Relaxed structures from a DFT study of anatase TiO2 with 2 Ga for Ti and 1 W for Ti in 16 formula units; lowest arrangement found, stress-free

They can include metastable forms, forms that only their symmetry keeps from distorting, and reference structures, such as a clean host or a free molecule. Many lattices were held, and may come from another functional. Learned potentials proposed many of the starting structures, and made any amorphous part.

A crystal, started in the anatase structure (Ga2Ti13WO32), loosely relaxed in PBEsol with the lattice free:
{"group": "Pm", "cell": {"a": 7.538, "b": 7.534, "c": 9.64, "beta": 90.06}, "sites": [["Ga", "1a", 0.2516, 0, 0.7511], ["Ga", "1b", 0.5061, 0.5, 0.0056], ["O", "1a", 0.0014, 0, 0.2069], ["O", "1a", 0.2507, 0, 0.9571], ["O", "1a", 0.2517, 0, 0.5428], ["O", "1a", 0.5, 0, 0.2062], ["O", "1a", 0.5034, 0, 0.7919], ["O", "1a", 0.752, 0, 0.5415], ["O", "1a", 0.7529, 0, 0.954], ["O", "1a", 0.9997, 0, 0.792], ["O", "1b", 0.0051, 0.5, 0.7886], ["O", "1b", 0.249, 0.5, 0.9502], ["O", "1b", 0.2529, 0.5, 0.5445], ["O", "1b", 0.4977, 0.5, 0.7884], ["O", "1b", 0.5012, 0.5, 0.2109], ["O", "1b", 0.7512, 0.5, 0.5414], ["O", "1b", 0.7557, 0.5, 0.9504], ["O", "1b", 0.9988, 0.5, 0.2062], ["O", "2c", 0.0014, 0.2535, 0.4553], ["O", "2c", 0.0018, 0.2502, 0.0437], ["O", "2c", 0.2497, 0.2567, 0.7049], ["O", "2c", 0.2505, 0.2463, 0.292], ["O", "2c", 0.5015, 0.2526, 0.4562], ["O", "2c", 0.5038, 0.2485, 0.0438], ["O", "2c", 0.7518, 0.2462, 0.2925], ["O", "2c", 0.7519, 0.252, 0.7046], ["Ti", "1a", 0.004, 0, 0.9952], ["Ti", "1a", 0.5009, 0, 0.9967], ["Ti", "1a", 0.7508, 0, 0.7504], ["Ti", "1b", 0.753, 0.5, 0.7462], ["Ti", "1b", 0.9935, 0.5, 0.0066], ["Ti", "2c", 0.2528, 0.2426, 0.4903], ["Ti", "2c", 0.5033, 0.2495, 0.2454], ["Ti", "2c", 0.7508, 0.249, 0.4989], ["Ti", "2c", 0.998, 0.2465, 0.2487], ["W", "1b", 0.2531, 0.5, 0.7487]]}

A crystal, started in the anatase structure (Ga2Ti13WO32), loosely relaxed in PBEsol with the lattice free:
{"group": "Pm", "cell": {"a": 7.566, "b": 7.523, "c": 9.617, "beta": 90.15}, "sites": [["Ga", "1b", 0.5059, 0.5, 0.7528], ["Ga", "1b", 0.7459, 0.5, 0.5001], ["O", "1a", 0.0012, 0, 0.543], ["O", "1a", 0.249, 0, 0.7054], ["O", "1a", 0.2501, 0, 0.2941], ["O", "1a", 0.4973, 0, 0.5424], ["O", "1a", 0.4995, 0, 0.9568], ["O", "1a", 0.7508, 0, 0.2928], ["O", "1a", 0.7512, 0, 0.7061], ["O", "1a", 0.9973, 0, 0.9582], ["O", "1b", 0.0064, 0.5, 0.5397], ["O", "1b", 0.2454, 0.5, 0.7018], ["O", "1b", 0.2517, 0.5, 0.2953], ["O", "1b", 0.4899, 0.5, 0.5419], ["O", "1b", 0.4998, 0.5, 0.9604], ["O", "1b", 0.7492, 0.5, 0.291], ["O", "1b", 0.7555, 0.5, 0.7038], ["O", "1b", 0.9954, 0.5, 0.958], ["O", "2c", 0.0006, 0.2509, 0.2065], ["O", "2c", 0.0035, 0.2486, 0.7949], ["O", "2c", 0.2477, 0.2523, 0.4575], ["O", "2c", 0.2489, 0.2475, 0.0426], ["O", "2c", 0.4991, 0.2499, 0.2071], ["O", "2c", 0.4991, 0.2475, 0.7939], ["O", "2c", 0.7489, 0.2479, 0.456], ["O", "2c", 0.7496, 0.2483, 0.0427], ["Ti", "1a", 0.2495, 0, 0.5051], ["Ti", "1a", 0.5018, 0, 0.7501], ["Ti", "1a", 0.7489, 0, 0.4993], ["Ti", "1a", 0.9982, 0, 0.7491], ["Ti", "1b", 0.9895, 0.5, 0.7569], ["Ti", "2c", 0.2523, 0.2437, 0.2396], ["Ti", "2c", 0.5023, 0.2509, 0.9971], ["Ti", "2c", 0.7499, 0.2515, 0.2525], ["Ti", "2c", 0.9943, 0.2477, 0.0013], ["W", "1b", 0.2477, 0.5, 0.5004]]}

A crystal, started in the anatase structure (Ga2Ti13WO32), loosely relaxed in PBEsol with the lattice free:
{"group": "C2", "cell": {"a": 10.66, "b": 10.659, "c": 9.635, "beta": 90.07}, "sites": [["Ga", "4c", 0.1274, 0.8705, 0.757], ["O", "4c", 0.0007, 0.747, 0.2066], ["O", "4c", 0.0008, 0.4969, 0.7053], ["O", "4c", 0.0017, 0.9987, 0.2985], ["O", "4c", 0.0023, 0.2463, 0.7937], ["O", "4c", 0.1226, 0.1214, 0.4611], ["O", "4c", 0.1227, 0.3751, 0.9559], ["O", "4c", 0.1235, 0.8752, 0.5393], ["O", "4c", 0.1241, 0.622, 0.0442], ["O", "4c", 0.1252, 0.372, 0.5421], ["O", "4c", 0.1255, 0.6229, 0.4581], ["O", "4c", 0.1266, 0.8727, 0.9613], ["O", "4c", 0.1273, 0.1265, 0.0433], ["O", "4c", 0.2477, 0.2459, 0.2979], ["O", "4c", 0.2485, 0.9963, 0.2073], ["O", "4c", 0.2492, 0.4993, 0.206], ["O", "4c", 0.2499, 0.7484, 0.2945], ["Ti", "2a", 0, 0.2516, 0], ["Ti", "2a", 0, 0.749, 0], ["Ti", "2b", 0, 0.498, 0.5], ["Ti", "4c", 0.1231, 0.6233, 0.2481], ["Ti", "4c", 0.1255, 0.3735, 0.7498], ["Ti", "4c", 0.1296, 0.1266, 0.2416], ["Ti", "4c", 0.2492, 0.4969, 0.0032], ["Ti", "4c", 0.2497, 0.2467, 0.5029], ["W", "2b", 0, 0.9965, 0.5]]}

A crystal, started in the anatase structure (Ga2Ti13WO32), relaxed in PBEsol with the lattice free:
{"group": "P-4m2", "cell": {"a": 7.537, "c": 9.641}, "sites": [["Ga", "2g", 0, 0.5, 0.9972], ["O", "2e", 0, 0, 0.2041], ["O", "2f", 0.5, 0.5, 0.2072], ["O", "2g", 0, 0.5, 0.2056], ["O", "2g", 0, 0.5, 0.7894], ["O", "4j", 0, 0.2434, 0.0446], ["O", "4j", 0, 0.2507, 0.4575], ["O", "4k", 0.2498, 0.5, 0.5415], ["O", "4k", 0.2506, 0.5, 0.9547], ["O", "8l", 0.2495, 0.25, 0.2946], ["Ti", "1b", 0.5, 0.5, 0], ["Ti", "4i", 0.2533, 0.2533, 0.5], ["Ti", "4j", 0, 0.2575, 0.2579], ["Ti", "4k", 0.249, 0.5, 0.7534], ["W", "1a", 0, 0, 0]]}

A crystal, started in the anatase structure (Ga2Ti13WO32), relaxed in r2SCAN+rVV10 with the lattice free:
{"group": "P-4m2", "cell": {"a": 7.546, "c": 9.594}, "sites": [["Ga", "2g", 0, 0.5, 0.9973], ["O", "2e", 0, 0, 0.2047], ["O", "2f", 0.5, 0.5, 0.2077], ["O", "2g", 0, 0.5, 0.2057], ["O", "2g", 0, 0.5, 0.7893], ["O", "4j", 0, 0.2434, 0.043], ["O", "4j", 0, 0.2508, 0.4578], ["O", "4k", 0.2498, 0.5, 0.541], ["O", "4k", 0.2501, 0.5, 0.9562], ["O", "8l", 0.2495, 0.2499, 0.2935], ["Ti", "1b", 0.5, 0.5, 0], ["Ti", "4i", 0.2534, 0.2534, 0.5], ["Ti", "4j", 0, 0.2576, 0.2573], ["Ti", "4k", 0.2487, 0.5, 0.7541], ["W", "1a", 0, 0, 0]]}

A crystal, started in the anatase structure (Ga2Ti13WO32), relaxed in LDA with the lattice free:
{"group": "P-4m2", "cell": {"a": 7.479, "c": 9.556}, "sites": [["Ga", "2g", 0, 0.5, 0.9974], ["O", "2e", 0, 0, 0.2047], ["O", "2f", 0.5, 0.5, 0.2073], ["O", "2g", 0, 0.5, 0.2062], ["O", "2g", 0, 0.5, 0.7892], ["O", "4j", 0, 0.2443, 0.0444], ["O", "4j", 0, 0.2508, 0.4581], ["O", "4k", 0.2498, 0.5, 0.5415], ["O", "4k", 0.2502, 0.5, 0.9554], ["O", "8l", 0.2495, 0.2497, 0.2942], ["Ti", "1b", 0.5, 0.5, 0], ["Ti", "4i", 0.2531, 0.2531, 0.5], ["Ti", "4j", 0, 0.2575, 0.2578], ["Ti", "4k", 0.249, 0.5, 0.7533], ["W", "1a", 0, 0, 0]]}
